Relaxed structures: GaAs0.5625P0.4375/Al0.1875Ga0.8125As0.625P0.375 on GaAs(001)

Each layer is strained to the substrate's lattice, and an alloy is one quasirandom cell.

A superlattice of the two layers (Al5As32Ga43P16), relaxed in r2SCAN:
96
Lattice="7.9917 0 0 0 7.9917 0 0 0 32.9093" pbc="T T T"
Ga 0.005 3.966 0.646
Ga 4.037 0.005 0.7
Ga 7.955 0.029 0.685
Ga 3.991 3.994 0.665
P 5.996 0 2.04
As 5.996 3.998 2.041
As 2 0 2.065
As 1.998 3.998 2.068
Ga 5.992 1.953 3.385
Ga 5.966 6.04 3.406
Ga 2.001 1.996 3.463
Ga 2.036 5.998 3.479
As 4.023 1.992 4.821
As 7.965 1.991 4.822
P 4.027 6.002 4.785
As 7.97 6.002 4.817
Ga 7.934 3.999 6.214
Ga 4.053 4.055 6.157
Ga 4.047 7.934 6.167
Ga 7.94 7.989 6.225
As 2.014 4.013 7.539
P 5.976 4.013 7.545
As 2.014 7.975 7.54
P 5.976 7.976 7.547
Ga 5.942 1.999 8.834
Ga 2.053 1.992 8.915
Ga 5.989 5.994 8.88
Ga 2 6.001 8.963
P 4.023 1.991 10.228
As 7.969 1.992 10.228
P 4.02 6 10.227
P 7.966 6.002 10.225
Ga 4.013 3.998 11.516
Ga 4.051 7.988 11.549
Ga 7.976 4.052 11.564
Ga 7.934 7.937 11.597
As 2.015 4.014 12.92
As 2.013 7.974 12.918
P 5.975 7.972 12.947
As 5.976 4.011 12.954
Ga 5.99 1.95 14.277
Ga 1.998 1.998 14.29
Ga 2.057 5.995 14.348
Ga 5.934 6.037 14.335
As 3.995 1.982 15.689
As 7.99 1.984 15.685
As -0.001 6.005 15.685
P 3.996 6 15.723
Ga 3.998 4.021 17.052
Ga 7.987 3.998 17.07
Al 0.009 7.987 17.099
Al 3.986 7.955 17.078
As 1.999 0.001 18.502
As 5.991 0.001 18.468
As 1.998 3.994 18.476
As 5.991 3.995 18.465
Ga 1.962 2.005 19.912
Ga 6.023 2 19.877
Ga 1.994 5.985 19.894
Ga 5.997 5.992 19.861
P 7.97 2 21.24
As 4.011 2.001 21.272
As 4.013 5.991 21.277
As 7.974 5.991 21.28
Al 7.942 0.058 22.616
Ga 7.941 3.937 22.617
Ga 4.046 0.003 22.675
Ga 4.048 3.993 22.676
As 1.98 0.018 23.992
P 6.012 0.017 24.003
As 1.982 3.979 23.994
P 6.012 3.98 24.001
Ga 5.997 2.003 25.343
Ga 6.043 5.989 25.299
Ga 1.997 2 25.413
Ga 1.946 5.992 25.366
P 4.013 2 26.686
P 7.976 2.001 26.689
As 4.011 5.992 26.694
P 7.974 5.992 26.689
Al 7.979 0.004 27.989
Al 4.008 0.056 28.041
Ga 4.003 3.94 28.046
Ga 7.984 3.994 27.996
As 1.98 0.02 29.397
As 6.012 0.02 29.424
As 1.98 3.978 29.425
As 6.012 3.979 29.431
Ga 1.997 6.007 30.792
Ga 5.996 5.996 30.797
Ga 1.936 1.985 30.854
Ga 6.055 1.998 30.859
As 3.997 1.991 32.193
P 7.99 1.989 32.234
As 0 6.002 32.196
As 3.997 6.004 32.193
